Relaxed structures: R-3 CaSnO3(10-14) on P-4m2 CdZnTe2(100) [zincblende (110)]

2 cells of CaSnO3(10-14) on 3 of CdZnTe2(100), with [20-2-1] along [011]; the film is strained by −0.6% and −4.7% in the plane and +2.3% along its normal. The learned potential PET-MAD placed the film on the substrate, for up to three pairs of terminations. DFT then relaxed up to 6 Å on each side of the interface, with the rest of the substrate held and the rest of the film rigid, and the same atoms of each slab alone.

The interface (28 Ca, 15 Cd, 84 O, 28 Sn, 30 Te and 15 Zn atoms), relaxed in r2SCAN+rVV10:
200
Lattice="4.4305 6.3806 0 -8.861 6.3806 0 0 0 56" pbc="T T F"
Te -2.219 4.465 6.717
Te 2.211 4.465 6.717
Te -2.219 10.846 6.717
Cd -4.434 5.92 7.436
Cd -0.004 5.92 7.436
Cd -4.434 12.3 7.436
Zn -2.218 3.23 9.023
Zn 2.213 3.23 9.023
Zn -2.218 9.61 9.023
Te -0.003 1.747 9.082
Te -4.434 8.128 9.082
Te -0.003 8.128 9.082
Cd 0 0 11.286
Te -2.215 4.653 11.286
Te 2.215 4.653 11.286
Cd -4.43 6.381 11.286
Cd 0 6.381 11.286
Te -2.215 11.034 11.286
Te 0 1.727 13.501
Zn -2.215 3.19 13.501
Zn 2.215 3.19 13.501
Te -4.431 8.108 13.501
Te 0 8.108 13.501
Zn -2.215 9.571 13.501
Cd 0 0 15.717
Te -2.215 4.653 15.717
Te 2.215 4.653 15.717
Cd -4.43 6.381 15.717
Cd 0 6.381 15.717
Te -2.215 11.034 15.717
Te 0 1.727 17.932
Zn -2.215 3.19 17.932
Zn 2.215 3.19 17.932
Te -4.431 8.108 17.932
Te 0 8.108 17.932
Zn -2.215 9.571 17.932
Cd 0 0 20.147
Te -2.215 4.653 20.147
Te 2.215 4.653 20.147
Cd -4.43 6.381 20.147
Cd 0 6.381 20.147
Te -2.215 11.034 20.147
Te -0.012 1.77 22.314
Te -0.003 8.086 22.328
Zn -6.606 9.509 22.289
Zn -2.177 9.557 22.347
Zn -2.259 3.248 22.449
Te -4.375 8.071 22.451
Te 2.124 4.866 24.282
Cd -4.285 12.544 24.276
Te -6.414 4.698 24.529
Cd -0.315 6.35 24.493
Te -2.31 4.431 24.841
Cd -4.254 6.532 24.871
Zn -6.601 9.405 26.007
Te 0.303 1.461 26.497
Zn -2.224 2.292 26.81
Te -0.283 7.802 26.829
Te -4.382 8.537 26.941
Zn -2.032 9.932 26.907
O -6.184 4.578 28.574
O -1.811 2.073 28.711
O -4.676 12.113 29.225
O 0.786 3.271 29.285
O -3.631 6.235 29.276
Sn 0.073 1.418 29.441
O -0.218 8.921 29.635
Sn -4.408 4.522 29.736
Ca -2.091 7.81 29.682
Ca 2.37 4.651 29.854
Ca -0.817 4.666 29.999
Ca -5.177 7.825 29.986
Sn -3.044 11.363 30.161
O -7.141 7.006 30.403
Sn 1.498 8.203 30.376
O 0.922 6.247 30.499
O -3.537 9.404 30.475
O -2.737 3.886 30.754
O -1.049 1.563 31.183
O -5.668 4.823 31.262
O -1.615 6.61 31.591
O -6.073 9.681 31.604
O -0.014 4.3 32.242
O -3.791 11.483 32.167
O -4.468 7.475 32.263
O 0.827 8.234 32.367
Sn -4.23 9.545 32.536
Sn 0.203 6.339 32.559
Ca -6.395 6.461 32.79
Ca -1.891 3.324 32.874
Ca 3.732 6.7 33.044
Ca -0.644 9.843 33.035
Sn -2.816 6.806 33.249
Sn 1.622 3.594 33.258
O 1.855 5.639 33.527
O -2.579 8.867 33.514
O 1.101 1.679 33.602
O -3.321 4.882 33.61
O -0.969 6.605 34.222
O -5.4 9.795 34.222
O -1.472 2.005 34.636
O -5.902 5.196 34.636
O 0.879 3.752 35.261
O -3.552 6.942 35.261
O 0.135 9.338 35.332
O -4.296 12.529 35.332
Sn 0.382 1.823 35.601
Sn -4.048 5.014 35.601
Ca 2.668 5.126 35.82
Ca -1.763 8.316 35.82
Ca -0.491 5.355 36.084
Ca -4.921 8.545 36.084
Sn -2.634 2.277 36.304
Sn -7.064 5.467 36.304
O -2.388 4.331 36.575
O 1.299 6.729 36.643
O -6.818 7.522 36.575
O -3.132 9.919 36.643
O -0.78 2.092 37.269
O -5.21 5.282 37.269
O -1.283 7.063 37.682
O -5.713 10.254 37.682
O -3.362 2.429 38.307
O -7.793 5.619 38.307
O 0.324 4.826 38.378
O -4.106 8.016 38.378
Sn 0.571 6.882 38.648
Sn -3.859 10.072 38.648
Ca -1.573 3.803 38.867
Ca -6.004 6.994 38.867
Ca -0.301 0.842 39.131
Ca -4.732 4.032 39.131
Sn 1.986 4.144 39.35
Sn -2.444 7.335 39.35
O 2.232 6.199 39.621
O -2.199 9.389 39.621
O 1.488 2.216 39.69
O -2.942 5.406 39.69
O -0.591 7.15 40.315
O -5.021 10.34 40.315
O -1.093 2.55 40.729
O -5.524 5.741 40.729
O -3.917 3.503 41.425
O 1.257 4.297 41.354
O -8.348 6.693 41.425
O -3.173 7.487 41.354
Sn 0.761 2.369 41.695
Sn -3.67 5.559 41.695
Ca 3.046 5.671 41.913
Ca -1.384 8.861 41.913
Ca -0.112 5.9 42.177
Ca -4.543 9.091 42.177
Sn -2.255 2.822 42.397
Sn -6.686 6.012 42.397
O -2.009 4.877 42.668
O 1.678 7.274 42.737
O -6.44 8.067 42.668
O -2.753 10.464 42.737
O -0.401 2.637 43.362
O -4.832 5.827 43.362
O -0.904 7.609 43.776
O -5.335 10.799 43.776
O -2.988 2.971 44.375
O -7.419 6.161 44.375
O 0.719 5.369 44.499
O -3.712 8.559 44.499
Sn 0.945 7.43 44.743
Sn -3.485 10.62 44.743
Ca -1.214 4.368 44.929
Ca -5.644 7.558 44.929
Ca 0.062 1.375 45.193
Ca -4.368 4.565 45.193
Sn 2.371 4.688 45.484
Sn -2.06 7.879 45.484
O 1.866 2.77 45.797
O -2.564 5.96 45.797
O 2.579 6.747 45.785
O -1.851 9.937 45.785
O -0.23 7.674 46.393
O -4.66 10.865 46.393
O -0.714 3.082 46.694
O -5.144 6.272 46.694
O -3.558 3.962 47.343
O -7.989 7.152 47.343
O 1.722 4.78 47.624
O -2.709 7.97 47.624
Sn 1.098 2.816 47.795
Sn -3.333 6.006 47.795
Ca 0.149 6.337 48.148
Ca 3.338 6.476 48.063
Ca -4.281 9.527 48.148
Ca -1.092 9.666 48.063
Sn -1.927 3.223 48.347
Sn -6.357 6.414 48.347
O -1.698 5.239 48.739
O -6.129 8.429 48.739
O 1.612 7.873 48.774
O -2.818 11.063 48.774
O -0.228 2.673 49.288
O -4.659 5.864 49.288

The strained slab of R-3 CaSnO3(10-14) alone (28 Ca, 84 O and 28 Sn atoms), relaxed in r2SCAN+rVV10:
140
Lattice="4.4305 6.3806 0 -8.861 6.3806 0 0 0 33.6" pbc="T T F"
O -1.626 1.977 6.521
O -6.056 5.167 6.521
O 0.955 3.144 7.036
O -3.475 6.335 7.036
O -0.158 8.982 7.061
O -4.589 12.173 7.06
Sn 0.065 1.416 7.461
Sn -4.366 4.607 7.461
Ca 2.427 4.683 7.636
Ca -2.003 7.873 7.636
Ca -0.769 4.538 7.724
Ca -5.199 7.728 7.724
Sn 1.473 8.212 8.005
Sn -2.957 11.403 8.005
O 0.852 6.245 8.163
O -3.579 9.435 8.163
O -2.732 3.874 8.454
O -7.162 7.065 8.454
O -1.144 1.559 9.107
O -5.575 4.749 9.107
O -1.635 6.544 9.405
O -6.066 9.734 9.405
O -0.011 4.279 10.006
O -4.441 7.469 10.006
O 0.699 8.252 9.995
O -3.732 11.442 9.995
Sn 0.194 6.336 10.308
Sn -4.236 9.526 10.308
Ca -1.922 3.27 10.605
Ca -6.352 6.46 10.605
Ca 3.782 6.652 10.877
Ca -0.648 9.842 10.877
Sn 1.621 3.596 11.055
Sn -2.809 6.787 11.055
O 1.844 5.656 11.291
O -2.587 8.846 11.291
O 1.127 1.676 11.419
O -3.303 4.866 11.419
O -0.959 6.605 12.02
O -5.39 9.795 12.02
O -1.462 2.005 12.434
O -5.892 5.196 12.434
O 0.889 3.752 13.059
O -3.541 6.942 13.059
O 0.145 9.338 13.13
O -4.286 12.529 13.13
Sn 0.392 1.824 13.399
Sn -4.038 5.014 13.399
Ca 2.678 5.126 13.618
Ca -1.753 8.316 13.618
Ca -0.481 5.355 13.882
Ca -4.911 8.545 13.882
Sn -2.624 2.277 14.101
Sn -7.054 5.467 14.101
O -2.378 4.332 14.373
O 1.309 6.729 14.441
O -6.808 7.522 14.373
O -3.121 9.919 14.441
O -0.77 2.092 15.066
O -5.2 5.282 15.066
O -1.273 7.063 15.48
O -5.703 10.254 15.48
O -3.352 2.429 16.105
O -7.783 5.62 16.105
O 0.334 4.826 16.176
O -4.096 8.016 16.176
Sn 0.582 6.882 16.446
Sn -3.849 10.072 16.446
Ca -1.563 3.803 16.665
Ca -5.994 6.994 16.665
Ca -0.291 0.842 16.928
Ca -4.722 4.032 16.928
Sn 1.996 4.144 17.148
Sn -2.434 7.335 17.148
O 2.242 6.199 17.419
O -2.188 9.39 17.419
O 1.498 2.216 17.488
O -2.932 5.407 17.488
O -0.58 7.15 18.113
O -5.011 10.34 18.113
O -1.083 2.551 18.527
O -5.514 5.741 18.527
O -3.907 3.503 19.223
O 1.268 4.297 19.152
O -8.337 6.694 19.223
O -3.163 7.487 19.152
Sn 0.771 2.369 19.493
Sn -3.66 5.559 19.493
Ca 3.057 5.671 19.711
Ca -1.374 8.861 19.711
Ca -0.102 5.9 19.975
Ca -4.532 9.091 19.975
Sn -2.245 2.822 20.195
Sn -6.676 6.012 20.195
O -1.999 4.877 20.466
O 1.688 7.274 20.535
O -6.43 8.067 20.466
O -2.743 10.465 20.535
O -0.391 2.637 21.16
O -4.822 5.827 21.16
O -0.894 7.609 21.574
O -5.324 10.799 21.574
O -2.978 2.971 22.173
O -7.409 6.161 22.173
O 0.729 5.369 22.297
O -3.702 8.559 22.297
Sn 0.955 7.43 22.541
Sn -3.475 10.62 22.541
Ca -1.204 4.368 22.727
Ca -5.634 7.558 22.727
Ca 0.072 1.375 22.991
Ca -4.358 4.565 22.991
Sn 2.381 4.689 23.282
Sn -2.049 7.879 23.282
O 1.877 2.77 23.595
O -2.554 5.96 23.595
O 2.59 6.747 23.582
O -1.841 9.937 23.582
O -0.22 7.674 24.191
O -4.65 10.865 24.191
O -0.704 3.082 24.492
O -5.134 6.272 24.492
O -3.548 3.962 25.141
O -7.979 7.152 25.141
O 1.732 4.78 25.422
O -2.699 7.97 25.422
Sn 1.108 2.816 25.593
Sn -3.323 6.006 25.593
Ca 0.159 6.337 25.946
Ca 3.349 6.476 25.861
Ca -4.271 9.527 25.946
Ca -1.082 9.667 25.861
Sn -1.917 3.223 26.145
Sn -6.347 6.414 26.145
O -1.688 5.239 26.536
O -6.119 8.43 26.536
O 1.622 7.873 26.572
O -2.808 11.063 26.572
O -0.218 2.674 27.086
O -4.649 5.864 27.086

The interface (28 Ca, 15 Cd, 84 O, 28 Sn, 30 Te and 15 Zn atoms), relaxed in r2SCAN+rVV10:
200
Lattice="4.4305 6.3806 0 -8.861 6.3806 0 0 0 56" pbc="T T F"
Te -0.002 1.645 6.687
Te -4.432 8.025 6.687
Te -0.002 8.025 6.687
Zn -2.219 2.778 7.476
Zn -6.649 9.159 7.476
Zn -2.218 9.159 7.476
Cd 0.002 0.088 9.031
Cd -4.429 6.468 9.031
Cd 0.001 6.468 9.031
Te -2.216 4.718 9.201
Te 2.215 4.718 9.201
Te -2.216 11.098 9.201
Te 0 1.727 11.356
Zn -2.215 3.19 11.356
Zn 2.215 3.19 11.356
Te -4.431 8.108 11.356
Te 0 8.108 11.356
Zn -2.215 9.571 11.356
Cd 0 0 13.571
Te -2.215 4.653 13.571
Te 2.215 4.653 13.571
Cd -4.43 6.381 13.571
Cd 0 6.381 13.571
Te -2.215 11.034 13.571
Te 0 1.727 15.786
Zn -2.215 3.19 15.786
Zn 2.215 3.19 15.786
Te -4.431 8.108 15.786
Te 0 8.108 15.786
Zn -2.215 9.571 15.786
Cd 0 0 18.002
Te -2.215 4.653 18.002
Te 2.215 4.653 18.002
Cd -4.43 6.381 18.002
Cd 0 6.381 18.002
Te -2.215 11.034 18.002
Te 0 1.727 20.217
Zn -2.215 3.19 20.217
Zn 2.215 3.19 20.217
Te -4.431 8.108 20.217
Te 0 8.108 20.217
Zn -2.215 9.571 20.217
Te -6.621 4.827 22.271
Te 2.194 4.592 22.424
Cd -0.012 6.322 22.397
Te -2.234 4.613 22.491
Cd 4.352 6.406 22.456
Cd -4.353 6.491 22.526
Te -0.076 8.164 24.522
Zn -2.101 9.831 24.457
Zn 2.041 3.051 24.598
Zn -2.159 3.044 24.656
Te -4.341 8.344 24.688
Te -0.041 1.492 24.829
Te 1.732 4.821 26.509
Cd -4.038 6.435 26.647
Te -6.309 4.797 26.672
Cd -0.476 6.536 26.703
Cd -4.499 11.884 26.657
Te -2.223 4.297 26.995
O -0.724 7.395 28.704
O -4.812 10.893 28.721
O -3.813 6.701 28.896
O 2.287 6.75 29.291
O 1.389 2.781 29.392
Sn 2.13 4.64 29.494
Ca -4.608 4.589 29.632
O -2.036 9.842 29.611
Sn -2.428 7.882 29.726
Ca -0.16 1.237 29.786
Ca -5.822 7.695 30.005
Ca -1.297 4.22 30.094
Sn 0.641 7.373 30.261
Sn -3.727 10.639 30.39
O -3.272 2.963 30.515
O -7.522 6.185 30.537
O 0.472 5.335 30.564
O -4 8.622 30.799
O -5.611 10.886 31.244
O -1.215 7.5 31.298
O -0.685 2.564 31.609
O -5.035 5.801 31.606
O -2.253 4.862 32.231
O 1.375 7.299 32.269
O -6.668 8.116 32.31
O -3.044 10.571 32.38
Sn -2.521 2.819 32.59
Sn -6.879 6.083 32.59
Ca -0.378 5.909 32.859
Ca -4.799 9.124 32.894
Ca 2.812 5.727 33.073
Ca -1.633 8.934 33.056
Sn 0.532 2.408 33.281
Sn -3.886 5.591 33.276
O -8.565 6.752 33.548
O -4.138 3.542 33.575
O 1.026 4.331 33.63
O -3.384 7.515 33.635
O -1.31 2.608 34.252
O -5.741 5.798 34.252
O -0.807 7.207 34.666
O -5.238 10.398 34.666
O 1.272 2.271 35.291
O -3.158 5.461 35.291
O 2.016 6.255 35.362
O -2.414 9.445 35.362
Sn 1.769 4.199 35.631
Sn -2.662 7.389 35.631
Ca -0.517 0.896 35.85
Ca -4.947 4.087 35.85
Ca -1.789 3.858 36.114
Ca -6.219 7.048 36.114
Sn 0.354 6.936 36.334
Sn -4.076 10.126 36.334
O 0.108 4.881 36.605
O -4.322 8.071 36.605
O 0.852 8.864 36.673
O -3.578 12.055 36.673
O -1.5 7.121 37.299
O -5.93 10.311 37.299
O -0.997 2.149 37.712
O -5.427 5.34 37.712
O 1.083 6.783 38.338
O -3.348 9.974 38.338
O -2.604 4.387 38.408
O -7.034 7.577 38.408
Sn -2.851 2.331 38.678
Sn -7.281 5.521 38.678
Ca -0.706 5.409 38.897
Ca -5.137 8.6 38.897
Ca 2.452 5.18 39.161
Ca -1.978 8.37 39.161
Sn 0.165 1.878 39.38
Sn -4.265 5.068 39.38
O 0.663 3.806 39.72
O -3.768 6.996 39.72
O -0.081 9.394 39.652
O -4.511 12.584 39.652
O -1.689 2.062 40.345
O -6.119 5.253 40.345
O -1.186 6.662 40.759
O -5.617 9.852 40.759
O 0.893 1.725 41.384
O -3.537 4.916 41.384
O 1.638 5.709 41.455
O -2.793 8.9 41.455
Sn 1.39 3.653 41.725
Sn -3.04 6.844 41.725
Ca 3.535 6.732 41.943
Ca -0.895 9.922 41.943
Ca -2.167 3.312 42.207
Ca -6.598 6.503 42.207
Sn -0.024 6.391 42.427
Sn -4.455 9.581 42.427
O -0.27 4.336 42.698
O -4.701 7.526 42.698
O 0.473 8.319 42.767
O -3.957 11.509 42.767
O -1.878 6.575 43.392
O -6.309 9.766 43.392
O -1.375 1.604 43.806
O -5.806 4.794 43.806
O 0.709 6.242 44.406
O -3.722 9.432 44.406
O -2.998 3.844 44.529
O -7.428 7.034 44.529
Sn 1.206 8.163 44.773
Sn -3.225 11.353 44.773
Ca -1.066 4.845 44.959
Ca -5.496 8.035 44.959
Ca 2.089 4.647 45.223
Ca -2.342 7.838 45.223
Sn -0.22 1.334 45.514
Sn -4.65 4.524 45.514
O 0.285 3.252 45.828
O -4.146 6.442 45.828
O -0.428 8.847 45.815
O -4.859 12.037 45.815
O -2.05 1.538 46.423
O -6.48 4.729 46.423
O -1.566 6.13 46.724
O -5.996 9.321 46.724
O 1.279 5.251 47.374
O -3.152 8.441 47.374
O 0.43 1.242 47.654
O -4.001 4.432 47.654
Sn 1.054 3.206 47.825
Sn -3.377 6.396 47.825
Ca 3.243 5.927 48.093
Ca -1.187 9.117 48.093
Ca -2.429 2.876 48.178
Ca -6.859 6.066 48.178
Sn -0.352 5.989 48.377
Sn -4.783 9.18 48.377
O -0.581 3.973 48.769
O -5.012 7.164 48.769
O 0.539 7.72 48.804
O -3.892 10.911 48.804
O -2.051 6.539 49.318
O -6.482 9.729 49.318
